Relaxed structures from a DFT study of Mn on Al's site in NiAl (Pm-3m)

They can include metastable forms and reference structures, such as a clean host or a free molecule. Learned potentials proposed many of the starting structures, and made any amorphous part.

A periodic cell (Al63MnNi64, net moment 4.3 μB), relaxed in PBEsol:
128
Lattice="11.4477 0 0 0 11.4477 0 0 0 11.4477" pbc="T T T"
Ni 5.726 0.003 0.001
Ni 8.587 0.003 0.001
Ni 5.726 2.86 0.001
Ni 8.587 2.86 0.001
Ni 0.004 5.724 0.001
Ni 2.861 5.724 0.001
Ni 0.004 8.586 0.001
Ni 2.861 8.586 0.001
Mn 1.433 1.431 1.43
Al 4.263 1.431 1.43
Al 7.156 1.431 1.43
Al 10.049 1.431 1.43
Al 1.433 4.262 1.43
Al 4.297 4.295 1.43
Al 7.156 4.293 1.43
Al 10.016 4.295 1.43
Al 1.432 7.155 1.43
Al 4.294 7.155 1.43
Al 7.156 7.155 1.43
Al 10.019 7.155 1.43
Al 1.433 10.048 1.43
Al 4.297 10.015 1.43
Al 7.156 10.017 1.43
Al 10.016 10.015 1.43
Ni 5.726 0.003 2.858
Ni 8.587 0.003 2.858
Ni 2.876 2.875 2.874
Ni 5.726 2.86 2.858
Ni 8.587 2.86 2.858
Ni 11.436 2.875 2.874
Ni 0.004 5.724 2.858
Ni 2.861 5.724 2.858
Ni 5.727 5.726 2.861
Ni 8.585 5.726 2.861
Ni 0.004 8.586 2.858
Ni 2.861 8.586 2.858
Ni 5.727 8.584 2.861
Ni 8.585 8.584 2.861
Ni 2.877 11.435 2.874
Ni 11.436 11.435 2.874
Al 1.433 1.431 4.261
Al 4.296 1.431 4.294
Al 7.156 1.431 4.291
Al 10.016 1.431 4.294
Al 1.432 4.295 4.294
Al 4.296 4.295 4.293
Al 7.156 4.292 4.291
Al 10.017 4.295 4.293
Al 1.432 7.155 4.291
Al 4.294 7.155 4.291
Al 7.156 7.155 4.296
Al 10.019 7.155 4.291
Al 1.432 10.015 4.294
Al 4.296 10.015 4.293
Al 7.156 10.018 4.291
Al 10.017 10.015 4.293
Ni 0.004 0.003 5.723
Ni 2.861 0.003 5.723
Ni 5.727 0 5.725
Ni 8.585 0 5.724
Ni 0.004 2.86 5.723
Ni 2.861 2.86 5.723
Ni 5.727 2.862 5.725
Ni 8.585 2.862 5.724
Ni 0.001 5.726 5.724
Ni 2.863 5.726 5.725
Ni 5.723 5.722 5.721
Ni 8.589 5.722 5.721
Ni 0.001 8.584 5.724
Ni 2.863 8.584 5.724
Ni 5.723 8.588 5.721
Ni 8.589 8.588 5.721
Al 1.432 1.431 7.154
Al 4.294 1.431 7.154
Al 7.156 1.431 7.154
Al 10.019 1.431 7.154
Al 1.432 4.293 7.154
Al 4.294 4.292 7.154
Al 7.156 4.297 7.154
Al 10.019 4.292 7.154
Al 1.432 7.155 7.154
Al 4.299 7.155 7.154
Al 7.156 7.155 7.154
Al 10.014 7.155 7.154
Al 1.432 10.017 7.154
Al 4.294 10.017 7.154
Al 7.156 10.012 7.154
Al 10.019 10.018 7.154
Ni 0.004 0.003 8.584
Ni 2.861 0.003 8.584
Ni 5.727 0 8.583
Ni 8.585 0 8.583
Ni 0.004 2.86 8.584
Ni 2.861 2.86 8.584
Ni 5.727 2.862 8.583
Ni 8.585 2.862 8.583
Ni 0.001 5.726 8.583
Ni 2.863 5.726 8.583
Ni 5.723 5.722 8.586
Ni 8.589 5.722 8.586
Ni 0.001 8.584 8.583
Ni 2.863 8.584 8.583
Ni 5.723 8.588 8.586
Ni 8.589 8.588 8.586
Al 1.432 1.431 10.047
Al 4.297 1.431 10.013
Al 7.156 1.431 10.016
Al 10.016 1.431 10.013
Al 1.432 4.295 10.013
Al 4.296 4.295 10.014
Al 7.156 4.292 10.016
Al 10.017 4.295 10.014
Al 1.432 7.155 10.016
Al 4.294 7.155 10.016
Al 7.156 7.155 10.011
Al 10.019 7.155 10.016
Al 1.432 10.015 10.013
Al 4.296 10.015 10.014
Al 7.156 10.017 10.016
Al 10.017 10.015 10.014
Ni 2.877 2.875 11.433
Ni 11.436 2.875 11.433
Ni 5.727 5.726 11.446
Ni 8.585 5.726 11.446
Ni 5.727 8.584 11.446
Ni 8.585 8.584 11.446
Ni 2.877 11.435 11.433
Ni 11.436 11.435 11.433

A periodic cell (Al63MnNi64, net moment 4 μB), relaxed in PBEsol:
128
Lattice="11.4477 0 0 0 11.4477 0 0 0 11.4477" pbc="T T T"
Ni 5.723 0.002 0.002
Ni 8.586 0.002 0.002
Ni 5.723 2.86 0.002
Ni 8.586 2.86 0.002
Ni 0.002 5.723 0.002
Ni 2.86 5.723 0.002
Ni 5.725 5.725 0
Ni 8.584 5.725 0
Ni 0.002 8.586 0.002
Ni 2.86 8.586 0.002
Ni 5.725 8.584 0
Ni 8.584 8.584 0
Mn 1.431 1.431 1.431
Al 4.267 1.431 1.431
Al 7.155 1.431 1.431
Al 10.042 1.431 1.431
Al 1.431 4.267 1.431
Al 4.295 4.295 1.431
Al 7.155 4.292 1.431
Al 10.015 4.295 1.431
Al 1.431 7.155 1.431
Al 4.292 7.155 1.431
Al 7.155 7.155 1.431
Al 10.018 7.155 1.431
Al 1.431 10.042 1.431
Al 4.295 10.015 1.431
Al 7.155 10.018 1.431
Al 10.015 10.015 1.431
Ni 5.723 0.002 2.86
Ni 8.586 0.002 2.86
Ni 2.871 2.871 2.871
Ni 5.723 2.86 2.86
Ni 8.586 2.86 2.86
Ni 11.439 2.871 2.871
Ni 0.002 5.723 2.86
Ni 2.86 5.723 2.86
Ni 5.725 5.725 2.862
Ni 8.584 5.725 2.862
Ni 0.002 8.586 2.86
Ni 2.86 8.586 2.86
Ni 5.725 8.584 2.862
Ni 8.584 8.584 2.862
Ni 2.871 11.439 2.871
Ni 11.439 11.439 2.871
Al 1.431 1.431 4.267
Al 4.295 1.431 4.295
Al 7.155 1.431 4.292
Al 10.015 1.431 4.295
Al 1.431 4.295 4.295
Al 4.294 4.294 4.294
Al 7.155 4.292 4.292
Al 10.016 4.294 4.294
Al 1.431 7.155 4.292
Al 4.292 7.155 4.292
Al 7.155 7.155 4.295
Al 10.018 7.155 4.292
Al 1.431 10.015 4.295
Al 4.294 10.016 4.294
Al 7.155 10.018 4.292
Al 10.016 10.016 4.294
Ni 0.002 0.002 5.723
Ni 2.86 0.002 5.723
Ni 5.725 0 5.725
Ni 8.584 0 5.725
Ni 0.002 2.86 5.723
Ni 2.86 2.86 5.723
Ni 5.725 2.862 5.725
Ni 8.584 2.862 5.725
Ni 0 5.725 5.725
Ni 2.862 5.725 5.725
Ni 5.722 5.722 5.722
Ni 8.587 5.722 5.722
Ni 0 8.584 5.725
Ni 2.862 8.584 5.725
Ni 5.722 8.587 5.722
Ni 8.587 8.587 5.722
Al 1.431 1.431 7.155
Al 4.292 1.431 7.155
Al 7.155 1.431 7.155
Al 10.018 1.431 7.155
Al 1.431 4.292 7.155
Al 4.292 4.292 7.155
Al 7.155 4.295 7.155
Al 10.018 4.292 7.155
Al 1.431 7.155 7.155
Al 4.295 7.155 7.155
Al 7.155 7.155 7.155
Al 10.014 7.155 7.155
Al 1.431 10.018 7.155
Al 4.292 10.018 7.155
Al 7.155 10.014 7.155
Al 10.018 10.018 7.155
Ni 0.002 0.002 8.586
Ni 2.86 0.002 8.586
Ni 5.725 0 8.584
Ni 8.584 0 8.584
Ni 0.002 2.86 8.586
Ni 2.86 2.86 8.586
Ni 5.725 2.862 8.584
Ni 8.584 2.862 8.584
Ni 0 5.725 8.584
Ni 2.862 5.725 8.584
Ni 5.722 5.722 8.587
Ni 8.587 5.722 8.587
Ni 0 8.584 8.584
Ni 2.862 8.584 8.584
Ni 5.722 8.587 8.587
Ni 8.587 8.587 8.587
Al 1.431 1.431 10.042
Al 4.295 1.431 10.015
Al 7.155 1.431 10.018
Al 10.015 1.431 10.015
Al 1.431 4.295 10.015
Al 4.294 4.294 10.016
Al 7.155 4.292 10.018
Al 10.016 4.294 10.016
Al 1.431 7.155 10.018
Al 4.292 7.155 10.018
Al 7.155 7.155 10.014
Al 10.018 7.155 10.018
Al 1.431 10.015 10.015
Al 4.294 10.016 10.016
Al 7.155 10.018 10.018
Al 10.016 10.016 10.016
Ni 2.871 2.871 11.439
Ni 11.439 2.871 11.439
Ni 2.871 11.439 11.439
Ni 11.439 11.439 11.439

A periodic cell (Al63MnNi64, net moment 4.7 μB), relaxed in r2SCAN:
128
Lattice="11.4544 0 0 0 11.4544 0 0 0 11.4544" pbc="T T T"
Ni 5.727 0.001 0.001
Ni 8.591 0.001 0.001
Ni 5.727 2.863 0.001
Ni 8.591 2.863 0.001
Ni 0.001 5.727 0.001
Ni 2.863 5.727 0.001
Ni 5.729 5.729 0
Ni 8.589 5.729 0
Ni 0.001 8.591 0.001
Ni 2.863 8.591 0.001
Ni 5.729 8.589 0
Ni 8.589 8.589 0
Mn 1.432 1.432 1.432
Al 4.278 1.432 1.432
Al 7.159 1.432 1.432
Al 10.04 1.432 1.432
Al 1.432 4.278 1.432
Al 4.299 4.299 1.432
Al 7.159 4.294 1.432
Al 10.019 4.299 1.432
Al 1.432 7.159 1.432
Al 4.294 7.159 1.432
Al 7.159 7.159 1.432
Al 10.024 7.159 1.432
Al 1.432 10.04 1.432
Al 4.299 10.019 1.432
Al 7.159 10.024 1.432
Al 10.019 10.019 1.432
Ni 5.727 0.001 2.863
Ni 8.591 0.001 2.863
Ni 2.882 2.882 2.882
Ni 5.727 2.863 2.863
Ni 8.591 2.863 2.863
Ni 11.436 2.882 2.882
Ni 0.001 5.727 2.863
Ni 2.863 5.727 2.863
Ni 5.729 5.729 2.864
Ni 8.589 5.729 2.864
Ni 0.001 8.591 2.863
Ni 2.863 8.591 2.863
Ni 5.729 8.589 2.864
Ni 8.589 8.589 2.864
Ni 2.882 11.436 2.882
Ni 11.436 11.436 2.882
Al 1.432 1.432 4.278
Al 4.299 1.432 4.299
Al 7.159 1.432 4.294
Al 10.019 1.432 4.299
Al 1.432 4.299 4.299
Al 4.299 4.299 4.299
Al 7.159 4.295 4.295
Al 10.019 4.299 4.299
Al 1.432 7.159 4.294
Al 4.295 7.159 4.295
Al 7.159 7.159 4.297
Al 10.023 7.159 4.295
Al 1.432 10.019 4.299
Al 4.299 10.019 4.299
Al 7.159 10.023 4.295
Al 10.019 10.019 4.299
Ni 0.001 0.001 5.727
Ni 2.863 0.001 5.727
Ni 5.729 0 5.729
Ni 8.589 0 5.729
Ni 0.001 2.863 5.727
Ni 2.863 2.863 5.727
Ni 5.729 2.864 5.729
Ni 8.589 2.864 5.729
Ni 0 5.729 5.729
Ni 2.864 5.729 5.729
Ni 5.727 5.727 5.727
Ni 8.591 5.727 5.727
Ni 0 8.589 5.729
Ni 2.864 8.589 5.729
Ni 5.727 8.591 5.727
Ni 8.591 8.591 5.727
Al 1.432 1.432 7.159
Al 4.294 1.432 7.159
Al 7.159 1.432 7.159
Al 10.024 1.432 7.159
Al 1.432 4.294 7.159
Al 4.295 4.295 7.159
Al 7.159 4.297 7.159
Al 10.023 4.295 7.159
Al 1.432 7.159 7.159
Al 4.297 7.159 7.159
Al 7.159 7.159 7.159
Al 10.021 7.159 7.159
Al 1.432 10.024 7.159
Al 4.295 10.023 7.159
Al 7.159 10.021 7.159
Al 10.023 10.023 7.159
Ni 0.001 0.001 8.591
Ni 2.863 0.001 8.591
Ni 5.729 0 8.589
Ni 8.589 0 8.589
Ni 0.001 2.863 8.591
Ni 2.863 2.863 8.591
Ni 5.729 2.864 8.589
Ni 8.589 2.864 8.589
Ni 0 5.729 8.589
Ni 2.864 5.729 8.589
Ni 5.727 5.727 8.591
Ni 8.591 5.727 8.591
Ni 0 8.589 8.589
Ni 2.864 8.589 8.589
Ni 5.727 8.591 8.591
Ni 8.591 8.591 8.591
Al 1.432 1.432 10.04
Al 4.299 1.432 10.019
Al 7.159 1.432 10.024
Al 10.019 1.432 10.019
Al 1.432 4.299 10.019
Al 4.299 4.299 10.019
Al 7.159 4.295 10.023
Al 10.019 4.299 10.019
Al 1.432 7.159 10.024
Al 4.295 7.159 10.023
Al 7.159 7.159 10.021
Al 10.023 7.159 10.023
Al 1.432 10.019 10.019
Al 4.299 10.019 10.019
Al 7.159 10.023 10.023
Al 10.019 10.019 10.019
Ni 2.882 2.882 11.436
Ni 11.436 2.882 11.436
Ni 2.882 11.436 11.436
Ni 11.436 11.436 11.436

A periodic cell (Al63MnNi64, net moment 4.2 μB), relaxed in RPBE:
128
Lattice="11.6656 0 0 0 11.6656 0 0 0 11.6656" pbc="T T T"
Ni 5.833 0.002 0.002
Ni 8.749 0.002 0.002
Ni 5.833 2.915 0.002
Ni 8.749 2.915 0.002
Ni 0.002 5.833 0.002
Ni 2.915 5.833 0.002
Ni 5.835 5.835 0
Ni 8.747 5.835 0
Ni 0.002 8.749 0.002
Ni 2.915 8.749 0.002
Ni 5.835 8.747 0
Ni 8.747 8.747 0
Mn 1.458 1.458 1.458
Al 4.349 1.458 1.458
Al 7.291 1.458 1.458
Al 10.233 1.458 1.458
Al 1.458 4.349 1.458
Al 4.378 4.378 1.458
Al 7.291 4.373 1.458
Al 10.204 4.378 1.458
Al 1.458 7.291 1.458
Al 4.373 7.291 1.458
Al 7.291 7.291 1.458
Al 10.209 7.291 1.458
Al 1.458 10.233 1.458
Al 4.378 10.204 1.458
Al 7.291 10.209 1.458
Al 10.204 10.204 1.458
Ni 5.833 0.002 2.915
Ni 8.749 0.002 2.915
Ni 2.934 2.934 2.934
Ni 5.833 2.915 2.915
Ni 8.749 2.915 2.915
Ni 11.648 2.934 2.934
Ni 0.002 5.833 2.915
Ni 2.915 5.833 2.915
Ni 5.835 5.835 2.917
Ni 8.747 5.835 2.917
Ni 0.002 8.749 2.915
Ni 2.915 8.749 2.915
Ni 5.835 8.747 2.917
Ni 8.747 8.747 2.917
Ni 2.934 11.648 2.934
Ni 11.648 11.648 2.934
Al 1.458 1.458 4.349
Al 4.378 1.458 4.378
Al 7.291 1.458 4.373
Al 10.204 1.458 4.378
Al 1.458 4.378 4.378
Al 4.378 4.378 4.378
Al 7.291 4.374 4.374
Al 10.204 4.378 4.378
Al 1.458 7.291 4.373
Al 4.374 7.291 4.374
Al 7.291 7.291 4.377
Al 10.208 7.291 4.374
Al 1.458 10.204 4.378
Al 4.378 10.204 4.378
Al 7.291 10.208 4.374
Al 10.204 10.204 4.378
Ni 0.002 0.002 5.833
Ni 2.915 0.002 5.833
Ni 5.835 0 5.835
Ni 8.747 0 5.835
Ni 0.002 2.915 5.833
Ni 2.915 2.915 5.833
Ni 5.835 2.917 5.835
Ni 8.747 2.917 5.835
Ni 0 5.835 5.835
Ni 2.917 5.835 5.835
Ni 5.832 5.832 5.832
Ni 8.75 5.832 5.832
Ni 0 8.747 5.835
Ni 2.917 8.747 5.835
Ni 5.832 8.75 5.832
Ni 8.75 8.75 5.832
Al 1.458 1.458 7.291
Al 4.373 1.458 7.291
Al 7.291 1.458 7.291
Al 10.209 1.458 7.291
Al 1.458 4.373 7.291
Al 4.374 4.374 7.291
Al 7.291 4.377 7.291
Al 10.208 4.374 7.291
Al 1.458 7.291 7.291
Al 4.377 7.291 7.291
Al 7.291 7.291 7.291
Al 10.205 7.291 7.291
Al 1.458 10.209 7.291
Al 4.374 10.208 7.291
Al 7.291 10.205 7.291
Al 10.208 10.208 7.291
Ni 0.002 0.002 8.749
Ni 2.915 0.002 8.749
Ni 5.835 0 8.747
Ni 8.747 0 8.747
Ni 0.002 2.915 8.749
Ni 2.915 2.915 8.749
Ni 5.835 2.917 8.747
Ni 8.747 2.917 8.747
Ni 0 5.835 8.747
Ni 2.917 5.835 8.747
Ni 5.832 5.832 8.75
Ni 8.75 5.832 8.75
Ni 0 8.747 8.747
Ni 2.917 8.747 8.747
Ni 5.832 8.75 8.75
Ni 8.75 8.75 8.75
Al 1.458 1.458 10.233
Al 4.378 1.458 10.204
Al 7.291 1.458 10.209
Al 10.204 1.458 10.204
Al 1.458 4.378 10.204
Al 4.378 4.378 10.204
Al 7.291 4.374 10.208
Al 10.204 4.378 10.204
Al 1.458 7.291 10.209
Al 4.374 7.291 10.208
Al 7.291 7.291 10.205
Al 10.208 7.291 10.208
Al 1.458 10.204 10.204
Al 4.378 10.204 10.204
Al 7.291 10.208 10.208
Al 10.204 10.204 10.204
Ni 2.934 2.934 11.648
Ni 11.648 2.934 11.648
Ni 2.934 11.648 11.648
Ni 11.648 11.648 11.648
